Relaxed surfaces of HfC2Ta2B2 (P-6m2)

Miller indices refer to the conventional cell with roughly a = 3.1 Å, c = 17.3 Å. A slab's termination, or an adsorbate's site, needn't be the most stable one. Unless it was free, the lattice is the bulk crystal's, which may come from another functional.

A (0001) slab (4 B, 4 C, 2 Hf and 4 Ta atoms), relaxed in RPBE with the first 7 atoms held:
14
Lattice="3.1649 0 0 -1.5825 2.7409 0 0 0 30.8137" pbc="T T F"
Ta 1.582 0.914 11.835
C 0 1.827 13.05
Hf 0 0 14.461
B 1.582 0.914 16.237
B 0 1.827 16.237
Hf 0 0 18.013
C 0 1.827 19.424
B 0 0 7.574
B 1.582 0.914 7.607
Ta 0 1.827 9.232
C 0 0 10.528
Ta 1.582 0.914 20.688
C 0 0 22.041
Ta 0 1.827 23.185

A (0001) slab with O added as an adsorbate (12 B, 12 C, 6 Hf, 1 O and 12 Ta atoms), relaxed in RPBE with the first 33 atoms held:
43
Lattice="0 5.4818 0 -4.7474 2.7409 0 0 0 30.8137" pbc="T T F"
B 0 0 6.324
B -1.582 2.741 6.324
B -3.165 5.482 6.324
B -1.582 0.914 6.357
B -3.165 3.655 6.357
B 0 3.655 6.357
Ta -3.165 1.827 7.982
Ta 0 1.827 7.982
Ta -1.582 4.568 7.982
C 0 0 9.278
C -1.582 2.741 9.278
C -3.165 5.482 9.278
Ta -1.582 0.914 10.585
Ta -3.165 3.655 10.585
Ta 0 3.655 10.585
C -3.165 1.827 11.8
C 0 1.827 11.8
C -1.582 4.568 11.8
Hf 0 0 13.211
Hf -1.582 2.741 13.211
Hf -3.165 5.482 13.211
B -1.582 0.914 14.987
B -3.165 1.827 14.987
B 0 1.827 14.987
B -3.165 3.655 14.987
B 0 3.655 14.987
B -1.582 4.568 14.987
Hf 0 0 16.763
Hf -1.582 2.741 16.763
Hf -3.165 5.482 16.763
C -3.165 1.827 18.174
C 0 1.827 18.174
C -1.582 4.568 18.174
Ta -1.583 0.914 19.409
Ta -3.165 3.655 19.459
Ta 0 3.655 19.459
C -0.015 0.009 20.77
C -1.583 2.725 20.769
C -3.151 5.491 20.769
Ta -3.106 1.793 21.959
Ta -0.061 1.794 21.959
Ta -1.584 4.638 21.959
O -1.582 0.913 23.135

A (0001) slab with O added as an adsorbate (12 B, 12 C, 6 Hf, 1 O and 12 Ta atoms), relaxed in RPBE with the first 33 atoms held:
43
Lattice="0 5.4818 0 -4.7474 2.7409 0 0 0 30.8137" pbc="T T F"
B 0 0 6.324
B -1.582 2.741 6.324
B -3.165 5.482 6.324
B -1.582 0.914 6.357
B -3.165 3.655 6.357
B 0 3.655 6.357
Ta -3.165 1.827 7.982
Ta 0 1.827 7.982
Ta -1.582 4.568 7.982
C 0 0 9.278
C -1.582 2.741 9.278
C -3.165 5.482 9.278
Ta -1.582 0.914 10.585
Ta -3.165 3.655 10.585
Ta 0 3.655 10.585
C -3.165 1.827 11.8
C 0 1.827 11.8
C -1.582 4.568 11.8
Hf 0 0 13.211
Hf -1.582 2.741 13.211
Hf -3.165 5.482 13.211
B -1.582 0.914 14.987
B -3.165 1.827 14.987
B 0 1.827 14.987
B -3.165 3.655 14.987
B 0 3.655 14.987
B -1.582 4.568 14.987
Hf 0 0 16.763
Hf -1.582 2.741 16.763
Hf -3.165 5.482 16.763
C -3.165 1.827 18.174
C 0 1.827 18.174
C -1.582 4.568 18.174
Ta -1.596 0.922 19.451
Ta 0 3.638 19.451
Ta -3.151 3.663 19.451
C 0 0 20.666
C -1.582 2.741 20.832
C -3.165 5.482 20.832
Ta 0 1.737 21.969
Ta -3.243 1.873 21.969
Ta -1.504 4.613 21.969
O 0 0 23.191
